Relaxed structures: P6/mmm LaCu2(10-11) on R-3m AgScO2(0001)

3 cells of LaCu2(10-11) on 8 of AgScO2(0001), with [1-10-1] along [1-540]; the film is strained by +3.7% and −0.4% in the plane and −1.9% along its normal. The learned potential PET-MAD placed the film on the substrate, for up to three pairs of terminations. DFT then relaxed up to 6 Å on each side of the interface, with the rest of the substrate held and the rest of the film rigid, and the same atoms of each slab alone.

The interface (24 Ag, 30 Cu, 15 La, 48 O and 24 Sc atoms), relaxed in r2SCAN+rVV10:
141
Lattice="-7.9985 2.7708 0 -1.5997 -8.3122 0 0 0 43.2" pbc="T T F"
Ag -1.501 -6.401 6.783
Ag -3.1 -3.63 6.783
Ag -4.7 -0.859 6.783
Ag -6.3 1.911 6.783
O -9.584 -5.528 8.176
O -3.185 -5.528 8.176
O -4.785 -2.757 8.176
O -6.385 0.014 8.176
O -6.412 -5.542 8.256
O -8.012 -2.772 8.256
O -1.613 -2.772 8.256
O -3.213 -0.001 8.256
Sc -3.218 -7.393 9.189
Sc -4.818 -4.622 9.189
Sc -6.418 -1.852 9.189
Sc -8.017 0.919 9.189
Sc -7.981 -4.601 9.313
Sc -1.582 -4.601 9.313
Sc -3.182 -1.83 9.313
Sc -4.781 0.941 9.313
O -1.627 -6.477 10.278
O -4.775 -6.447 10.268
O -6.375 -3.676 10.268
O -3.227 -3.706 10.278
O -7.975 -0.906 10.268
O -4.827 -0.935 10.278
O -1.576 -0.906 10.268
O -6.426 1.836 10.278
Ag -4.799 -6.465 12.33
Ag -1.6 -6.465 12.33
Ag -6.399 -3.694 12.33
Ag -3.199 -3.694 12.33
Ag -7.998 -0.924 12.33
Ag -4.799 -0.924 12.33
Ag -1.6 -0.924 12.33
Ag -6.399 1.847 12.33
O -4.799 -6.465 14.397
O -1.6 -6.465 14.397
O -6.399 -3.694 14.397
O -3.199 -3.694 14.397
O -7.998 -0.924 14.397
O -4.799 -0.924 14.397
O -1.6 -0.924 14.397
O -6.399 1.847 14.397
Sc -6.399 -5.542 15.425
Sc -3.199 -5.542 15.425
Sc -7.998 -2.771 15.425
Sc -4.799 -2.771 15.425
Sc -1.6 -2.771 15.425
Sc -6.399 0 15.425
Sc -3.199 0 15.425
Sc 0 0 15.425
O -3.199 -7.389 16.454
O -7.998 -4.618 16.454
O -4.799 -4.618 16.454
O -1.6 -4.618 16.454
O -6.399 -1.847 16.454
O -3.199 -1.847 16.454
O -7.998 0.924 16.454
O -4.799 0.924 16.454
Ag -3.199 -7.389 18.521
Ag -7.998 -4.618 18.521
Ag -4.799 -4.618 18.521
Ag -1.6 -4.618 18.521
Ag -6.399 -1.847 18.521
Ag -3.199 -1.847 18.521
Ag -7.999 0.924 18.521
Ag -4.799 0.924 18.521
O -3.236 -7.377 20.565
O -8.059 -4.693 20.588
O -4.792 -4.641 20.571
O -1.649 -4.612 20.605
O -3.28 -1.87 20.599
O -6.405 -1.781 20.598
O -7.954 0.92 20.629
O -4.877 0.9 20.647
Sc -6.45 -3.673 21.426
Sc -1.614 -6.461 21.533
Sc -1.627 -0.963 21.505
Sc -4.846 -6.5 21.557
Sc -3.219 -3.713 21.635
Sc -8.044 -0.917 21.705
Sc -4.805 -0.935 21.653
Sc -6.432 1.856 21.76
O -8.016 -2.806 22.526
O -1.658 -2.749 22.59
O -1.725 -8.262 22.672
O -6.372 -5.47 22.658
O -4.89 -2.873 22.686
O -3.138 0.015 22.696
O -3.345 -5.621 22.814
O -6.378 -0.025 22.817
La -2.951 -7.54 24.512
La -5.24 -4.489 24.463
Ag -2.847 -2.1 24.46
Ag -8.241 -2.96 24.703
La -5.892 -0.23 25.081
Ag -7.86 -5.548 25.898
Ag -1.722 -3.865 26.113
Cu -4.28 -2.857 26.565
Cu -0.577 -1.438 26.596
Cu -2.991 -0.809 26.615
Cu -5.46 -6.778 26.734
Cu -6.814 -2.575 26.748
Cu -9.155 -3.555 27.02
Cu -5.843 -4.488 27.807
Cu -3.273 -7.666 27.895
Cu -7.92 -0.645 27.979
Cu -1.836 -1.861 28.742
La -2.899 -4.812 28.764
La -4.967 -1.21 28.808
La -6.938 2.385 28.796
Cu -7.66 -2.925 29
Cu -5.393 -6.574 29.099
Cu -9.096 -3.686 30.828
Cu -3.231 -2.763 30.828
Cu -5.364 0.932 30.828
La -6.022 -4.374 31.268
La -8.155 -0.679 31.268
La -2.289 0.244 31.268
Cu -2.943 -5.06 31.707
Cu -5.076 -1.366 31.707
Cu -7.209 2.328 31.707
Cu -4.477 -5.945 33.463
Cu -6.61 -2.251 33.463
Cu -0.744 -1.327 33.463
La -1.415 -6.647 33.81
La -3.548 -2.953 33.81
La -5.681 0.742 33.81
Cu -6.33 -4.553 34.369
Cu -8.463 -0.859 34.369
Cu -2.598 0.064 34.369
Cu -7.975 -5.5 36.018
Cu -2.109 -4.577 36.018
Cu -4.242 -0.882 36.018
La -4.901 -6.192 36.421
La -7.034 -2.498 36.421
La -1.168 -1.575 36.421
Cu -1.879 -6.905 36.658
Cu -4.012 -3.211 36.658
Cu -6.145 0.483 36.658

The strained slab of P6/mmm LaCu2(10-11) alone (30 Cu and 15 La atoms), relaxed in r2SCAN+rVV10:
45
Lattice="-7.9985 2.7708 0 -1.5997 -8.3122 0 0 0 24" pbc="T T F"
Cu -8.352 -5.308 6.62
Cu -2.486 -4.385 6.62
Cu -4.619 -0.69 6.62
La -5.323 -6.022 6.851
La -7.456 -2.328 6.851
La -1.591 -1.404 6.851
Cu -2.23 -6.7 7.24
Cu -4.363 -3.006 7.24
Cu -6.496 0.688 7.24
Cu -6.017 -3.961 8.866
Cu -8.15 -0.267 8.866
Cu -2.285 0.657 8.866
La -8.78 -5.557 9.454
La -2.914 -4.633 9.454
La -5.047 -0.939 9.454
Cu -5.677 -6.228 9.813
Cu -7.81 -2.533 9.813
Cu -1.945 -1.61 9.813
Cu -1.355 -6.196 11.558
Cu -3.488 -2.502 11.558
Cu -5.621 1.192 11.558
La -6.279 -4.113 11.998
La -8.412 -0.419 11.998
La -2.547 0.505 11.998
Cu -9.066 -5.723 12.437
Cu -3.2 -4.8 12.437
Cu -5.333 -1.105 12.437
Cu -4.734 -5.684 14.193
Cu -6.867 -1.99 14.193
Cu -1.002 -1.066 14.193
La -1.672 -6.386 14.54
La -3.805 -2.692 14.54
La -5.938 1.002 14.54
Cu -6.588 -4.293 15.099
Cu -0.722 -3.369 15.099
Cu -2.855 0.325 15.099
Cu -8.232 -5.239 16.748
Cu -2.366 -4.316 16.748
Cu -4.499 -0.622 16.748
La -5.158 -5.932 17.151
La -7.291 -2.237 17.151
La -1.425 -1.314 17.151
Cu -2.136 -6.645 17.388
Cu -4.269 -2.95 17.388
Cu -6.402 0.744 17.388
